Relaxed structures from a DFT study of Cu on Hf's site in HfO2 (P21/c)

They can include metastable forms and reference structures, such as a clean host or a free molecule. Learned potentials proposed many of the starting structures, and made any amorphous part.

A periodic cell (CuHf47O96, charge +1, net moment 2 μB), relaxed in HSE06:
144
Lattice="-4.2489 10.3633 -5.2169 4.2489 10.3633 5.2169 11.0918 -5.1816 -5.2374" pbc="T T T"
O 6.098 6.627 -7.828
O 6.558 3.731 -7.678
O 6.658 9.107 -7.726
O 8.487 11.254 -7.054
O 8.46 0.821 -7.022
O 3.357 6.042 -7.028
Hf 5.156 4.99 -6.79
Hf 5.067 10.178 -6.753
O 8.395 5.975 -6.591
Hf 7.286 2.363 -6.334
Hf 2.222 7.555 -6.33
Hf 7.196 7.63 -6.312
O 9.071 3.393 -6.127
O 9.07 -1.78 -6.047
O 3.909 3.48 -6.017
O 3.917 8.648 -6.026
O -1.226 8.683 -5.977
O 9.008 8.654 -6.049
O 10.944 -3.995 -5.359
O 10.854 1.243 -5.354
O 10.879 11.632 -5.351
O 5.732 1.246 -5.34
O 5.715 6.446 -5.271
O 10.867 6.436 -5.328
O 0.602 6.461 -5.33
O 0.606 11.626 -5.322
O 5.738 11.626 -5.342
O 6.234 3.921 -5.103
O 1.107 9.115 -5.124
O 6.203 9.11 -5.104
O 8.086 6.86 -4.489
O 8.045 1.73 -4.417
O 2.909 6.912 -4.414
Cu -3.16 10.573 -4.415
O 2.922 12.085 -4.42
O 8.051 12.08 -4.419
O -2.244 12.115 -4.337
Hf 4.654 2.812 -4.157
Hf 9.756 2.789 -4.155
Hf -0.406 7.904 -4.19
Hf 9.773 8.004 -4.156
Hf 9.787 -2.393 -4.086
Hf 4.633 7.98 -4.119
Hf -0.459 13.172 -4.112
Hf 4.654 13.173 -4.146
Hf 9.77 13.185 -4.092
Hf 6.872 0.216 -3.713
Hf 11.982 0.219 -3.716
Hf 1.778 5.38 -3.694
Hf 6.861 5.381 -3.711
Hf 11.986 5.402 -3.696
Hf 1.748 10.585 -3.709
Hf 6.871 10.59 -3.696
Hf 11.986 10.571 -3.706
Hf 6.879 15.762 -3.7
O 8.607 4.315 -3.453
O -1.855 9.692 -3.473
O 8.594 -0.875 -3.427
O 3.475 4.298 -3.392
O 8.561 9.449 -3.411
O 3.441 9.491 -3.413
O 3.469 14.67 -3.409
O 8.576 14.682 -3.429
O 5.301 1.335 -2.727
O 10.414 1.357 -2.739
O 0.208 6.494 -2.729
O 5.296 6.511 -2.705
O 10.427 6.522 -2.735
O 10.408 11.634 -2.749
O 0.119 11.663 -2.711
O 5.296 11.694 -2.734
O 5.296 16.878 -2.724
O 0.518 9.023 -2.557
O 5.791 -1.336 -2.516
O 0.681 3.847 -2.506
O 5.791 3.854 -2.499
O 10.911 3.855 -2.516
O 5.763 9.027 -2.502
O 10.908 9.019 -2.521
O 0.668 14.19 -2.5
O 5.782 14.204 -2.514
O 7.633 6.08 -1.851
O 2.494 0.87 -1.787
O 7.603 0.876 -1.818
O 2.502 6.042 -1.8
O 12.738 6.041 -1.821
O 2.457 11.218 -1.811
O 7.618 11.233 -1.819
O 2.505 16.42 -1.787
Hf 4.231 -0.208 -1.542
Hf -0.909 4.948 -1.517
Hf 4.229 4.969 -1.519
Hf 9.339 4.972 -1.546
Hf 9.337 10.137 -1.538
Hf 4.211 10.156 -1.531
Hf -0.909 15.335 -1.523
Hf 4.229 15.321 -1.543
Hf -0.867 10.162 -1.423
Hf 1.343 2.421 -1.121
Hf 6.435 2.383 -1.093
Hf 11.561 2.384 -1.092
Hf 1.319 7.54 -1.096
Hf 6.442 7.559 -1.093
Hf 11.566 7.557 -1.091
Hf 1.336 12.748 -1.078
Hf 6.463 12.75 -1.094
Hf 1.325 17.914 -1.093
O 3.049 3.449 -0.782
O 13.293 3.449 -0.809
O 8.148 3.474 -0.816
O 3.022 8.645 -0.825
O 8.148 8.651 -0.796
O 3.046 13.817 -0.816
O 4.874 6.44 -0.112
O 9.992 6.439 -0.124
O 4.871 11.628 -0.124
O 0.249 3.903 0.119
O 5.347 3.926 0.119
O 10.465 3.926 0.094
O 0.241 9.119 0.099
O 5.338 9.112 0.104
O 10.477 9.101 0.092
O 0.235 14.289 0.112
O 5.353 14.306 0.097
O 0.235 19.477 0.111
O 2.061 6.908 0.78
O 7.184 6.89 0.792
O 12.314 6.898 0.792
O 2.07 12.093 0.809
O 7.18 12.082 0.801
O 2.055 17.34 0.864
Hf 3.787 7.975 1.065
Hf 8.903 7.983 1.073
Hf 3.793 13.166 1.073
Hf 6.008 5.398 1.522
Hf 6.005 10.58 1.517
O 2.619 4.324 1.796
O 2.608 9.482 1.793
O 7.714 9.479 1.817
O 2.63 14.691 1.787
O 4.445 6.51 2.488
O 4.441 11.702 2.488
O 4.92 9.015 2.715
Hf 3.334 10.112 3.656

A periodic cell (CuHf47O96, charge -3), relaxed in HSE06:
144
Lattice="-4.2489 10.3633 -5.2169 4.2489 10.3633 5.2169 11.0918 -5.1816 -5.2374" pbc="T T T"
Hf 7.736 5.396 -8.93
O 6.192 6.526 -7.957
O 6.657 3.853 -7.729
O 6.667 9.034 -7.727
O 8.479 0.858 -7.045
O 8.474 6.036 -7.025
O 3.435 6.107 -7.047
O 8.476 11.215 -7.024
Hf 5.081 4.974 -6.763
Hf 5.075 10.152 -6.761
Hf 7.287 2.355 -6.308
Hf 2.187 7.575 -6.326
Hf 7.303 7.561 -6.317
O 9.073 -1.759 -6.062
O 9.02 3.441 -6.052
O 9.042 8.613 -6.071
O 3.903 3.486 -6.034
O -1.218 8.64 -6.016
O 3.94 8.648 -6.014
O 10.859 6.436 -5.358
O 10.864 -3.932 -5.348
O 10.843 1.247 -5.348
O 5.686 1.293 -5.337
O 5.749 6.437 -5.341
O 0.606 6.451 -5.301
O 0.629 11.614 -5.343
O 5.748 11.595 -5.336
O 10.845 11.615 -5.348
O 6.224 3.929 -5.119
O 1.086 9.086 -5.068
O 6.246 9.094 -5.113
O 8.034 1.703 -4.442
O 2.94 6.903 -4.424
O 8.047 6.917 -4.42
O -2.187 12.098 -4.397
O 2.934 12.065 -4.429
O 8.047 12.103 -4.423
Hf 9.769 -2.368 -4.157
Hf 9.772 7.997 -4.154
Hf 4.655 2.814 -4.14
Hf 9.739 2.789 -4.149
Hf -0.468 7.985 -4.128
Hf 4.664 7.99 -4.134
Hf -0.456 13.161 -4.148
Hf 4.652 13.167 -4.131
Hf 9.762 13.18 -4.143
Hf 6.817 0.14 -3.727
Hf 11.988 0.218 -3.708
Hf 1.756 5.412 -3.701
Hf 6.878 5.398 -3.701
Hf 11.985 5.404 -3.697
Hf 1.75 10.571 -3.708
Hf 6.889 10.572 -3.699
Hf 11.974 10.573 -3.715
Hf 6.848 15.805 -3.716
O 8.644 9.561 -3.511
O 8.62 -0.854 -3.437
O 3.478 4.337 -3.425
O 8.596 4.304 -3.449
O -1.639 9.501 -3.409
O 3.457 9.476 -3.414
O 3.472 14.662 -3.408
O 8.594 14.686 -3.432
O 10.411 6.516 -2.762
O 10.432 1.342 -2.736
O 5.31 1.369 -2.728
O 0.182 6.522 -2.712
O 5.317 6.517 -2.731
O 0.185 11.68 -2.733
O 5.294 11.69 -2.734
O 10.436 11.714 -2.738
O 10.91 9.013 -2.576
O 5.375 16.803 -2.621
O 10.904 3.845 -2.502
O 0.676 3.85 -2.504
O 5.79 3.858 -2.509
O 0.661 9.025 -2.478
O 5.768 9.045 -2.525
O 0.649 14.175 -2.502
O 5.79 14.189 -2.504
O 5.949 -1.198 -2.355
O 2.484 0.883 -1.776
O 7.669 0.922 -1.832
O 7.624 6.01 -1.828
O 2.482 6.055 -1.807
O 12.736 6.057 -1.834
O 2.499 11.227 -1.819
O 7.617 11.252 -1.82
O 2.477 16.388 -1.788
Hf 4.228 -0.247 -1.58
Hf -0.902 4.953 -1.526
Hf 4.223 4.983 -1.529
Hf 9.353 4.962 -1.52
Hf -0.899 10.141 -1.513
Hf 4.23 10.14 -1.533
Hf 9.348 10.105 -1.509
Hf -0.89 15.323 -1.527
Hf 4.238 15.352 -1.537
Hf 1.322 2.378 -1.091
Hf 6.449 2.362 -1.111
Hf 11.55 2.377 -1.088
Hf 1.316 7.559 -1.074
Hf 6.539 7.567 -1.059
Hf 11.496 7.579 -1.057
Hf 1.336 12.732 -1.095
Hf 6.444 12.738 -1.101
Hf 1.326 17.914 -1.09
O 8.158 8.648 -1.032
O 3.044 3.464 -0.812
O 8.16 3.463 -0.801
O 13.279 3.455 -0.829
O 3.024 8.655 -0.802
O 3.05 13.807 -0.814
O 10.119 6.308 -0.183
O 4.75 6.423 -0.122
O 4.87 11.629 -0.135
O 10.655 9.219 -0.043
O 0.26 3.935 0.116
O 5.357 3.916 0.096
O 10.475 3.86 0.126
O 0.221 9.105 0.125
O 5.347 9.116 0.098
O 0.253 14.291 0.089
O 5.349 14.31 0.103
O 0.239 19.471 0.114
O 7.035 6.845 0.752
O 2.046 6.924 0.82
O 12.329 6.916 0.798
O 2.071 12.083 0.798
O 7.15 12.149 0.811
O 2.054 17.273 0.808
Hf 3.806 7.978 1.068
Hf 3.795 13.166 1.071
Hf 5.991 5.392 1.505
Hf 6.055 10.57 1.529
Cu 8.568 7.823 1.555
O 2.623 4.326 1.788
O 2.612 9.492 1.798
O 7.757 9.628 1.792
O 2.621 14.684 1.787
O 4.424 6.511 2.506
O 4.432 11.706 2.495
O 4.923 9.022 2.713
Hf 3.347 10.16 3.677

A periodic cell (CuHf47O96, charge -2, net moment 1 μB), relaxed in HSE06:
144
Lattice="-4.2489 10.3633 -5.2169 4.2489 10.3633 5.2169 11.0918 -5.1816 -5.2374" pbc="T T T"
Hf 7.752 5.389 -8.925
O 6.161 6.506 -7.958
O 6.645 3.851 -7.737
O 6.651 9.011 -7.728
O 8.484 6.072 -7.05
O 8.499 11.256 -7.054
O 8.473 0.825 -7.02
O 3.364 6.043 -7.04
Hf 5.094 4.958 -6.759
Hf 5.097 10.148 -6.757
Hf 7.417 2.409 -6.268
Hf 2.195 7.553 -6.323
Hf 7.311 7.553 -6.326
O 9.035 3.48 -6.202
O -1.192 8.62 -6.055
O 9.035 -1.745 -6.043
O 3.901 3.463 -6.03
O 3.914 8.625 -6.043
O 9.015 8.663 -6.035
O 5.733 6.446 -5.355
O 10.851 11.619 -5.353
O 10.853 -3.951 -5.348
O 5.725 1.255 -5.329
O 0.628 6.436 -5.348
O 10.808 6.473 -5.346
O 0.622 11.616 -5.338
O 5.732 11.626 -5.329
O 6.211 3.942 -5.122
O 1.116 9.109 -5.14
O 6.213 9.121 -5.117
O 8.006 1.77 -4.371
O 2.932 6.904 -4.431
O 8.022 6.946 -4.417
O -2.181 12.094 -4.417
O 2.928 12.094 -4.419
O 8.049 12.082 -4.428
Hf 9.767 -2.386 -4.143
Hf 4.667 2.804 -4.15
Hf -0.456 7.995 -4.145
Hf 4.653 7.986 -4.15
Hf 9.766 7.991 -4.148
Hf -0.468 13.178 -4.132
Hf 4.652 13.168 -4.144
Hf 9.776 13.163 -4.139
Hf 11.935 5.332 -3.753
Hf 6.888 0.238 -3.715
Hf 11.961 0.245 -3.744
Hf 1.756 5.406 -3.69
Hf 6.886 5.399 -3.704
Hf 1.75 10.575 -3.704
Hf 6.876 10.583 -3.7
Hf 11.988 10.58 -3.706
Hf 6.87 15.756 -3.711
Cu 9.482 2.728 -3.589
O -1.596 9.544 -3.483
O 8.593 -0.875 -3.431
O 3.478 4.312 -3.429
O 8.577 4.393 -3.427
O 3.487 9.506 -3.438
O 8.596 9.511 -3.423
O 3.481 14.682 -3.425
O 8.581 14.661 -3.426
O 5.302 1.335 -2.722
O 10.433 1.271 -2.695
O 0.179 6.514 -2.75
O 5.297 6.527 -2.73
O 10.412 6.519 -2.738
O 0.211 11.715 -2.729
O 5.308 11.704 -2.726
O 10.427 11.694 -2.74
O 5.303 16.874 -2.738
O 0.684 9.014 -2.565
O 5.784 -1.344 -2.518
O 0.676 3.841 -2.497
O 5.78 3.848 -2.507
O 10.892 3.841 -2.492
O 5.791 9.034 -2.507
O 10.903 9.024 -2.517
O 0.674 14.218 -2.498
O 5.782 14.208 -2.499
O 2.499 0.858 -1.804
O 7.606 0.855 -1.798
O 12.72 6.034 -1.823
O 2.505 6.058 -1.825
O 7.599 6.065 -1.796
O 2.502 11.226 -1.815
O 7.615 11.238 -1.808
O 2.497 16.401 -1.8
Hf 9.324 4.973 -1.557
Hf 4.226 -0.219 -1.538
Hf -0.875 4.961 -1.511
Hf 4.205 4.979 -1.541
Hf -0.875 10.111 -1.504
Hf 4.211 10.138 -1.533
Hf 9.356 10.169 -1.533
Hf -0.901 15.335 -1.533
Hf 4.217 15.324 -1.526
Hf 1.321 2.372 -1.081
Hf 6.434 2.375 -1.095
Hf 11.55 2.371 -1.112
Hf 11.563 7.544 -1.114
Hf 1.27 7.578 -1.052
Hf 6.439 7.569 -1.091
Hf 1.311 12.725 -1.083
Hf 6.436 12.739 -1.086
Hf 1.323 17.922 -1.088
O 3.047 3.457 -0.816
O 8.156 3.455 -0.821
O 13.273 3.458 -0.817
O 3.091 8.608 -0.831
O 8.165 8.652 -0.817
O 3.042 13.807 -0.82
O -0.119 6.316 -0.171
O 4.888 6.434 -0.117
O 9.985 6.445 -0.129
O 4.87 11.614 -0.118
O 0.419 9.212 -0.026
O 0.245 3.861 0.131
O 5.353 3.925 0.109
O 10.459 3.926 0.109
O 5.372 9.115 0.11
O 10.481 9.112 0.091
O 0.242 14.295 0.112
O 5.341 14.285 0.11
O 0.247 19.456 0.112
O 2.098 6.907 0.81
O 7.184 6.916 0.808
O 12.292 6.891 0.785
O 2.052 12.064 0.796
O 7.177 12.093 0.803
O 2.06 17.28 0.812
Hf 3.787 7.992 1.072
Hf 8.913 7.995 1.065
Hf 3.765 13.158 1.079
Hf 6.008 5.4 1.516
Hf 6.007 10.581 1.521
O 2.612 4.318 1.797
O 2.62 9.496 1.798
O 7.734 9.506 1.786
O 2.614 14.673 1.783
O 4.453 6.523 2.491
O 4.438 11.699 2.494
O 4.927 9.032 2.719
Hf 3.339 10.143 3.688

A periodic cell (CuHf47O96, charge -1, net moment 2 μB), relaxed in HSE06:
144
Lattice="-4.2489 10.3633 -5.2169 4.2489 10.3633 5.2169 11.0918 -5.1816 -5.2374" pbc="T T T"
Cu 7.866 5.337 -8.691
O 6.219 6.492 -7.966
O 6.7 3.854 -7.734
O 6.652 9.029 -7.733
O 8.49 0.887 -7.054
O 3.384 6.065 -7.043
O 8.511 6.05 -7.006
O 8.481 11.238 -7.041
Hf 5.125 4.98 -6.786
Hf 5.08 10.143 -6.764
Hf 7.315 2.38 -6.326
Hf 2.192 7.551 -6.308
Hf 7.292 7.561 -6.346
O 8.977 -1.671 -6.024
O 3.919 3.477 -6.032
O 9.033 3.461 -6.022
O -1.192 8.633 -6.028
O 3.904 8.646 -6.019
O 9.022 8.64 -6.044
O 10.705 -3.793 -5.506
O 10.85 1.262 -5.351
O 5.736 6.448 -5.351
O 10.854 11.627 -5.35
O 5.746 1.259 -5.349
O 0.624 6.435 -5.335
O 10.856 6.438 -5.348
O 0.617 11.61 -5.332
O 5.741 11.624 -5.347
O 6.226 3.932 -5.12
O 1.11 9.103 -5.107
O 6.222 9.108 -5.126
O 8.05 6.891 -4.451
O 8.053 1.714 -4.429
O 2.937 6.889 -4.418
O -2.26 12.016 -4.374
O 2.937 12.076 -4.426
O 8.068 12.091 -4.435
Hf 9.807 -2.428 -4.164
Hf 4.658 2.807 -4.151
Hf 9.761 7.987 -4.154
Hf 9.819 13.23 -4.162
Hf 9.766 2.804 -4.144
Hf -0.476 7.996 -4.136
Hf 4.656 7.986 -4.142
Hf -0.537 13.119 -4.12
Hf 4.65 13.173 -4.144
Hf 6.887 0.204 -3.705
Hf 11.979 0.215 -3.715
Hf 1.754 5.388 -3.692
Hf 6.871 5.401 -3.709
Hf 11.99 5.4 -3.705
Hf 1.759 10.577 -3.702
Hf 6.886 10.596 -3.722
Hf 11.984 10.588 -3.713
Hf 6.878 15.765 -3.703
O 8.591 -0.888 -3.417
O 3.465 4.287 -3.398
O 8.582 4.305 -3.42
O -1.605 9.501 -3.381
O 3.477 9.49 -3.42
O 8.588 9.489 -3.429
O 3.463 14.67 -3.416
O 8.587 14.669 -3.415
O 5.309 1.332 -2.732
O 10.42 1.332 -2.738
O 0.197 6.515 -2.725
O 5.3 6.507 -2.731
O 10.403 6.52 -2.743
O 0.201 11.686 -2.715
O 5.313 11.7 -2.743
O 10.422 11.714 -2.74
O 5.305 16.876 -2.729
O 5.786 -1.341 -2.502
O 0.658 3.828 -2.492
O 5.782 3.845 -2.5
O 10.893 3.847 -2.511
O 0.689 9.021 -2.495
O 5.788 9.025 -2.513
O 10.894 9.036 -2.513
O 0.657 14.203 -2.492
O 5.778 14.216 -2.505
O 2.506 0.865 -1.827
O 7.615 0.873 -1.815
O 2.498 6.034 -1.8
O 7.618 6.059 -1.827
O 12.702 6.053 -1.834
O 2.509 11.236 -1.813
O 7.618 11.239 -1.828
O 2.487 16.42 -1.811
Hf 4.216 -0.218 -1.531
Hf 4.203 4.932 -1.509
Hf -0.897 4.955 -1.517
Hf 9.333 4.967 -1.538
Hf -0.863 10.126 -1.516
Hf 4.226 10.147 -1.538
Hf 9.333 10.152 -1.54
Hf -0.894 15.333 -1.52
Hf 4.204 15.338 -1.532
Hf 1.286 2.314 -1.058
Hf 6.429 2.374 -1.088
Hf 11.568 2.379 -1.09
Hf 1.331 7.546 -1.085
Hf 6.433 7.549 -1.097
Hf 11.556 7.563 -1.097
Hf 1.327 12.739 -1.088
Hf 6.453 12.75 -1.103
Hf 1.309 17.96 -1.078
O 3.012 3.434 -0.769
O 8.146 3.469 -0.809
O 13.258 3.489 -0.816
O 3.048 8.64 -0.812
O 8.149 8.647 -0.816
O 3.043 13.827 -0.806
O 4.868 6.425 -0.12
O 9.98 6.439 -0.126
O 4.885 11.623 -0.141
O 0.237 3.944 0.116
O 5.328 3.904 0.118
O 10.461 3.929 0.103
O 0.252 9.101 0.118
O 5.354 9.104 0.096
O 10.451 9.109 0.102
O 0.237 14.291 0.116
O 5.355 14.288 0.108
O 0.234 19.512 0.085
O 2.071 6.898 0.801
O 7.177 6.89 0.789
O 12.288 6.903 0.787
O 2.073 12.083 0.798
O 7.199 12.077 0.775
O 2.066 17.272 0.8
Hf 3.783 7.996 1.085
Hf 8.895 7.983 1.072
Hf 3.793 13.169 1.083
Hf 5.987 5.388 1.522
Hf 6.015 10.578 1.501
O 2.6 4.306 1.815
O 2.608 9.491 1.805
O 7.729 9.485 1.796
O 2.608 14.672 1.802
O 4.459 11.676 2.445
O 4.429 6.52 2.493
O 4.929 9.031 2.698
Hf 3.37 10.174 3.714

A periodic cell (CuHf47O96, net moment 1 μB), relaxed in HSE06:
144
Lattice="-4.2489 10.3633 -5.2169 4.2489 10.3633 5.2169 11.0918 -5.1816 -5.2374" pbc="T T T"
O 6.072 6.635 -7.812
O 6.527 3.723 -7.658
O 6.658 9.106 -7.724
O 8.485 11.257 -7.052
O 8.462 0.832 -7.033
O 3.341 6.044 -7.024
Hf 5.141 4.99 -6.785
Hf 5.062 10.175 -6.754
O 8.382 5.989 -6.682
Hf 7.287 2.365 -6.331
Hf 2.194 7.553 -6.314
Hf 7.185 7.629 -6.309
O 9.056 3.401 -6.089
O 8.999 8.651 -6.054
O 9.067 -1.775 -6.041
O 3.899 3.482 -6.013
O -1.217 8.645 -6.034
O 3.905 8.652 -6.021
O 10.845 6.419 -5.366
O 10.858 11.617 -5.354
O 10.979 -4.025 -5.332
O 5.729 1.248 -5.343
O 10.852 1.237 -5.347
O 5.708 6.446 -5.267
O 0.602 6.458 -5.332
O 0.616 11.632 -5.332
O 5.742 11.627 -5.342
O 6.227 3.925 -5.093
O 1.092 9.121 -5.119
O 6.198 9.114 -5.105
O 8.076 6.856 -4.494
O 8.044 1.72 -4.415
O 2.909 6.916 -4.407
Cu -3.04 10.522 -4.405
O 2.93 12.085 -4.427
O 8.055 12.085 -4.417
O -2.207 12.114 -4.338
Hf 4.644 2.822 -4.151
Hf 9.755 2.799 -4.156
Hf -0.494 8.005 -4.155
Hf 9.767 7.986 -4.168
Hf 9.793 -2.404 -4.088
Hf 4.628 7.984 -4.121
Hf -0.454 13.172 -4.115
Hf 4.653 13.176 -4.143
Hf 9.786 13.192 -4.09
Hf 6.869 0.215 -3.713
Hf 11.979 0.222 -3.715
Hf 1.743 5.406 -3.698
Hf 6.858 5.388 -3.707
Hf 11.98 5.39 -3.719
Hf 1.75 10.588 -3.708
Hf 6.877 10.593 -3.696
Hf 11.983 10.564 -3.717
Hf 6.875 15.766 -3.696
O -1.687 9.646 -3.501
O 8.592 -0.884 -3.425
O 3.462 4.313 -3.401
O 8.595 4.31 -3.437
O 8.564 9.449 -3.419
O 3.453 9.499 -3.414
O 3.472 14.671 -3.416
O 8.569 14.683 -3.429
O 10.411 11.627 -2.755
O 5.301 1.338 -2.73
O 10.413 1.356 -2.735
O 0.18 6.522 -2.726
O 5.295 6.516 -2.702
O 10.428 6.509 -2.749
O 0.178 11.702 -2.713
O 5.303 11.698 -2.733
O 5.288 16.882 -2.731
O 5.787 -1.334 -2.512
O 0.674 3.853 -2.497
O 5.78 3.858 -2.497
O 10.911 3.855 -2.514
O 0.6 9.027 -2.527
O 5.771 9.029 -2.501
O 10.902 9.005 -2.52
O 0.668 14.209 -2.498
O 5.778 14.208 -2.506
O 2.493 0.867 -1.785
O 7.603 0.877 -1.82
O 2.488 6.048 -1.802
O 12.743 6.041 -1.827
O 7.632 6.08 -1.844
O 2.486 11.229 -1.814
O 7.62 11.234 -1.817
O 2.499 16.404 -1.808
Hf 4.227 -0.211 -1.536
Hf -0.909 4.952 -1.518
Hf 4.213 4.973 -1.525
Hf 9.339 4.97 -1.545
Hf -0.9 10.133 -1.531
Hf 9.341 10.135 -1.542
Hf 4.214 10.155 -1.53
Hf -0.912 15.33 -1.524
Hf 4.223 15.33 -1.53
Hf 1.337 2.411 -1.1
Hf 6.432 2.386 -1.096
Hf 11.566 2.386 -1.088
Hf 11.572 7.55 -1.099
Hf 1.311 7.551 -1.093
Hf 6.438 7.561 -1.092
Hf 1.325 12.737 -1.089
Hf 6.456 12.751 -1.09
Hf 1.321 17.898 -1.097
O 3.046 3.452 -0.788
O 8.15 3.474 -0.816
O 13.299 3.459 -0.8
O 3.031 8.643 -0.821
O 8.15 8.649 -0.802
O 3.04 13.821 -0.811
O 4.87 6.44 -0.114
O 9.993 6.442 -0.13
O 4.871 11.624 -0.12
O 0.248 3.898 0.125
O 5.351 3.928 0.112
O 10.464 3.928 0.097
O 0.236 9.107 0.094
O 5.345 9.112 0.107
O 10.477 9.102 0.092
O 0.229 14.277 0.108
O 5.345 14.299 0.107
O 0.281 19.438 0.127
O 2.061 6.911 0.789
O 7.182 6.897 0.791
O 12.316 6.892 0.787
O 2.061 12.081 0.798
O 7.175 12.087 0.805
O 2.065 17.268 0.811
Hf 3.783 7.98 1.069
Hf 8.901 7.988 1.072
Hf 3.784 13.165 1.076
Hf 6.007 5.396 1.518
Hf 6.004 10.581 1.521
O 2.619 4.329 1.793
O 2.609 9.484 1.798
O 7.721 9.495 1.801
O 2.615 14.667 1.802
O 4.441 6.515 2.487
O 4.439 11.706 2.495
O 4.918 9.022 2.715
Hf 3.349 10.119 3.676

A periodic cell (CuHf47O96, charge -1, net moment 2 μB), relaxed in HSE06:
144
Lattice="-4.2489 10.3633 -5.2169 4.2489 10.3633 5.2169 11.0918 -5.1816 -5.2374" pbc="T T T"
O 6.083 6.619 -7.817
O 6.538 3.726 -7.672
O 6.667 9.092 -7.734
O 8.472 0.849 -7.045
O 3.345 6.04 -7.024
O 8.482 11.252 -7.047
Hf 5.144 4.984 -6.792
Hf 5.065 10.161 -6.767
O 8.424 6.002 -6.725
Hf 7.293 2.367 -6.336
Hf 2.193 7.546 -6.311
Hf 7.197 7.618 -6.319
O 9.05 3.411 -6.056
O 9.004 8.647 -6.059
O 9.033 -1.737 -6.038
O 3.905 3.475 -6.02
O -1.213 8.647 -6.021
O 3.907 8.644 -6.022
O 10.861 -3.935 -5.374
O 5.735 1.25 -5.351
O 10.856 6.42 -5.364
O 10.854 11.595 -5.355
O 10.856 1.247 -5.347
O 0.621 6.437 -5.336
O 5.713 6.442 -5.275
O 0.626 11.625 -5.338
O 5.736 11.62 -5.343
O 6.23 3.926 -5.101
O 1.097 9.114 -5.112
O 6.207 9.108 -5.114
O 8.078 6.853 -4.499
O 8.045 1.715 -4.416
O 2.915 6.915 -4.404
O 2.935 12.085 -4.429
O 8.054 12.079 -4.426
O -2.183 12.157 -4.37
Cu -3.066 10.489 -4.276
Hf 4.651 2.818 -4.154
Hf 9.757 2.799 -4.152
Hf 9.771 7.979 -4.173
Hf 9.813 -2.434 -4.12
Hf -0.489 8.011 -4.13
Hf 4.633 7.983 -4.126
Hf -0.48 13.167 -4.131
Hf 4.653 13.174 -4.144
Hf 9.792 13.196 -4.119
Hf 6.88 0.207 -3.712
Hf 11.983 0.224 -3.716
Hf 1.746 5.397 -3.696
Hf 6.861 5.389 -3.71
Hf 11.987 5.392 -3.716
Hf 1.756 10.586 -3.707
Hf 6.88 10.591 -3.705
Hf 11.986 10.566 -3.722
Hf 6.876 15.765 -3.698
O 8.595 -0.889 -3.425
O 3.475 4.317 -3.415
O 8.589 4.307 -3.431
O 8.567 9.448 -3.425
O 3.473 9.506 -3.421
O -1.616 9.551 -3.404
O 3.473 14.67 -3.42
O 8.57 14.682 -3.432
O 10.418 6.508 -2.752
O 10.413 11.629 -2.761
O 5.306 1.336 -2.735
O 10.412 1.349 -2.736
O 0.186 6.52 -2.722
O 5.302 6.518 -2.708
O 0.194 11.696 -2.717
O 5.311 11.699 -2.735
O 5.291 16.881 -2.733
O 5.788 -1.339 -2.507
O 0.674 3.848 -2.493
O 5.787 3.854 -2.505
O 10.902 3.852 -2.516
O 0.69 9.019 -2.501
O 5.781 9.028 -2.506
O 10.9 9.005 -2.522
O 0.672 14.212 -2.493
O 5.778 14.208 -2.505
O 2.501 0.864 -1.797
O 7.606 0.871 -1.818
O 2.499 6.045 -1.805
O 12.729 6.049 -1.832
O 7.631 6.077 -1.844
O 2.505 11.236 -1.816
O 7.622 11.232 -1.824
O 2.502 16.407 -1.811
Hf 4.224 -0.217 -1.531
Hf -0.902 4.952 -1.516
Hf 4.221 4.967 -1.526
Hf 9.338 4.97 -1.545
Hf -0.867 10.099 -1.538
Hf 9.343 10.137 -1.548
Hf 4.224 10.154 -1.533
Hf -0.907 15.327 -1.527
Hf 4.218 15.33 -1.529
Hf 1.33 2.381 -1.066
Hf 6.432 2.384 -1.096
Hf 11.561 2.383 -1.091
Hf 1.331 7.546 -1.087
Hf 6.439 7.559 -1.091
Hf 11.57 7.553 -1.099
Hf 1.326 12.735 -1.093
Hf 6.459 12.75 -1.093
Hf 1.31 17.917 -1.088
O 3.056 3.461 -0.814
O 8.153 3.469 -0.819
O 13.253 3.481 -0.808
O 3.051 8.643 -0.817
O 8.151 8.648 -0.806
O 3.045 13.821 -0.808
O 4.872 6.441 -0.113
O 9.989 6.441 -0.132
O 4.88 11.622 -0.125
O 0.245 3.924 0.118
O 5.364 3.931 0.101
O 10.458 3.928 0.099
O 0.247 9.098 0.103
O 5.358 9.111 0.103
O 10.469 9.104 0.094
O 0.235 14.267 0.11
O 5.353 14.287 0.111
O 0.228 19.402 0.071
O 2.069 6.918 0.799
O 7.185 6.893 0.789
O 12.303 6.899 0.79
O 2.07 12.078 0.796
O 7.186 12.082 0.796
O 2.067 17.261 0.803
Hf 3.79 7.993 1.079
Hf 8.901 7.987 1.072
Hf 3.791 13.163 1.083
Hf 6.003 5.394 1.522
Hf 6.007 10.581 1.52
O 2.633 4.358 1.785
O 2.613 9.491 1.802
O 7.726 9.489 1.803
O 2.616 14.662 1.804
O 4.443 6.525 2.492
O 4.448 11.697 2.482
O 4.926 9.032 2.704
Hf 3.359 10.14 3.703
